Relaxed structures: P63/mmc Ho(0001) on P-4m2 CdZnTe2(112) [zincblende (110)]

10 cells of Ho(0001) on 2 of CdZnTe2(112), with [1-100] along [1-10]; the film is strained by +0.6% and −0.5% in the plane and +0.0% along its normal. The learned potential PET-MAD placed the film on the substrate, for up to three pairs of terminations. DFT then relaxed up to 6 Å on each side of the interface, with the rest of the substrate held and the rest of the film rigid, and the same atoms of each slab alone.

The interface (Cd20Ho50Te40Zn20), relaxed in r2SCAN+rVV10:
130
Lattice="6.2657 0 0 0 17.8853 0 0 0 48" pbc="T T F"
Te 1.535 8.486 6.856
Te 1.535 17.429 6.856
Te 1.324 4.248 7.019
Te 1.324 13.191 7.019
Cd 2.679 1.925 7.67
Zn 2.688 6.335 7.708
Cd 2.679 10.868 7.67
Zn 2.688 15.277 7.708
Zn 0.023 4.149 9.3
Te 4.729 6.304 9.3
Cd 0.087 8.62 9.261
Zn 0.023 13.092 9.3
Te 4.729 15.247 9.3
Cd 0.087 17.563 9.261
Te 4.747 1.997 9.497
Te 4.747 10.94 9.497
Te 1.564 4.096 11.484
Te 1.564 13.039 11.484
Zn 3.133 1.951 11.598
Cd 3.133 6.422 11.598
Zn 3.133 10.894 11.598
Cd 3.133 15.365 11.598
Te 1.566 8.753 11.691
Te 1.566 17.695 11.691
Te 4.699 1.897 13.741
Te 4.699 10.84 13.741
Cd 0 4.228 13.834
Zn 0 8.699 13.834
Cd 0 13.17 13.834
Zn 0 17.642 13.834
Te 4.699 6.558 13.926
Te 4.699 15.5 13.926
Te 1.566 8.645 15.976
Te 1.566 17.588 15.976
Cd 3.133 2.033 16.069
Zn 3.133 6.504 16.069
Cd 3.133 10.975 16.069
Zn 3.133 15.447 16.069
Te 1.566 4.362 16.162
Te 1.566 13.305 16.162
Te 4.699 6.45 18.212
Te 4.699 15.393 18.212
Zn 0 4.309 18.304
Cd 0 8.78 18.304
Zn 0 13.251 18.304
Cd 0 17.723 18.304
Te 4.699 2.167 18.397
Te 4.699 11.11 18.397
Te 1.566 4.255 20.447
Te 1.566 13.198 20.447
Zn 3.133 2.114 20.54
Cd 3.133 6.585 20.54
Zn 3.133 11.056 20.54
Cd 3.133 15.528 20.54
Te 1.566 8.915 20.632
Te 1.566 17.858 20.632
Te 4.697 2.058 22.702
Te 4.708 10.996 22.66
Cd 6.24 13.334 22.741
Zn 6.227 17.797 22.732
Cd 6.259 4.386 22.782
Zn 6.261 8.854 22.756
Te 4.714 6.723 22.892
Te 4.685 15.652 22.872
Te 1.482 8.777 24.931
Cd 3.056 11.11 24.891
Zn 3.034 15.589 24.932
Te 1.497 17.737 24.871
Cd 3.168 2.124 25.066
Te 1.684 4.528 25.079
Zn 3.184 6.719 25.069
Te 1.49 13.444 25.08
Te 4.257 15.47 27.365
Te 4.471 6.811 27.465
Cd 0.889 9.895 27.475
Te 4.319 11.314 27.483
Cd 0.643 17.158 27.484
Te 4.511 2.033 27.607
Zn 0.412 13.47 27.564
Zn 2.051 4.476 27.691
Ho 5.755 4.513 29.356
Ho 2.88 13.452 29.413
Ho 2.92 17.107 29.705
Ho 5.998 8.074 29.792
Ho 2.894 9.855 29.847
Ho 2.738 6.27 29.906
Ho 6.16 11.633 29.902
Ho 6.128 15.296 29.88
Ho 6.06 0.968 29.961
Ho 2.752 2.788 29.975
Ho 4.975 2.797 32.535
Ho 4.952 6.274 32.479
Ho 1.902 11.722 32.547
Ho 4.956 13.461 32.531
Ho 1.889 15.229 32.497
Ho 1.873 0.888 32.613
Ho 1.736 4.523 32.628
Ho 1.816 8.132 32.595
Ho 4.989 9.854 32.569
Ho 4.962 17.049 32.585
Ho 6.036 0.944 35.317
Ho 2.903 2.732 35.317
Ho 6.036 4.521 35.317
Ho 2.903 6.309 35.317
Ho 6.036 8.098 35.317
Ho 2.903 9.886 35.317
Ho 6.036 11.675 35.317
Ho 2.903 13.464 35.317
Ho 6.036 15.252 35.317
Ho 2.903 17.041 35.317
Ho 1.851 0.937 38.191
Ho 4.984 2.725 38.191
Ho 1.851 4.514 38.191
Ho 4.984 6.302 38.191
Ho 1.851 8.091 38.191
Ho 4.984 9.879 38.191
Ho 1.851 11.668 38.191
Ho 4.984 13.456 38.191
Ho 1.851 15.245 38.191
Ho 4.984 17.033 38.191
Ho 6.04 0.931 40.945
Ho 2.907 2.719 40.945
Ho 6.04 4.508 40.945
Ho 2.907 6.296 40.945
Ho 6.04 8.085 40.945
Ho 2.907 9.873 40.945
Ho 6.04 11.662 40.945
Ho 2.907 13.45 40.945
Ho 6.04 15.239 40.945
Ho 2.907 17.028 40.945

The strained slab of P63/mmc Ho(0001) alone (Ho50), relaxed in r2SCAN+rVV10:
50
Lattice="6.2657 0 0 0 17.8853 0 0 0 25.6" pbc="T T F"
Ho 6.082 0.954 7.322
Ho 2.949 2.742 7.324
Ho 6.08 4.531 7.319
Ho 2.948 6.32 7.32
Ho 6.081 8.108 7.321
Ho 2.948 9.897 7.322
Ho 6.082 11.685 7.32
Ho 2.948 13.474 7.323
Ho 6.081 15.262 7.319
Ho 2.947 17.05 7.32
Ho 1.878 0.954 10.029
Ho 5.011 2.743 10.028
Ho 1.877 4.532 10.027
Ho 5.01 6.32 10.027
Ho 1.877 8.108 10.028
Ho 5.01 9.897 10.028
Ho 1.877 11.686 10.028
Ho 5.01 13.474 10.028
Ho 1.877 15.263 10.028
Ho 5.01 17.051 10.027
Ho 6.067 0.956 12.811
Ho 2.934 2.744 12.811
Ho 6.067 4.533 12.811
Ho 2.934 6.321 12.811
Ho 6.067 8.11 12.811
Ho 2.934 9.898 12.811
Ho 6.067 11.687 12.811
Ho 2.934 13.475 12.811
Ho 6.067 15.264 12.811
Ho 2.934 17.052 12.811
Ho 1.882 0.948 15.684
Ho 5.015 2.737 15.684
Ho 1.882 4.525 15.684
Ho 5.015 6.314 15.684
Ho 1.882 8.102 15.684
Ho 5.015 9.891 15.684
Ho 1.882 11.68 15.684
Ho 5.015 13.468 15.684
Ho 1.882 15.256 15.684
Ho 5.015 17.045 15.684
Ho 6.071 0.943 18.438
Ho 2.938 2.731 18.438
Ho 6.071 4.52 18.438
Ho 2.938 6.308 18.438
Ho 6.071 8.097 18.438
Ho 2.938 9.885 18.438
Ho 6.071 11.674 18.438
Ho 2.938 13.462 18.438
Ho 6.071 15.251 18.438
Ho 2.938 17.039 18.438
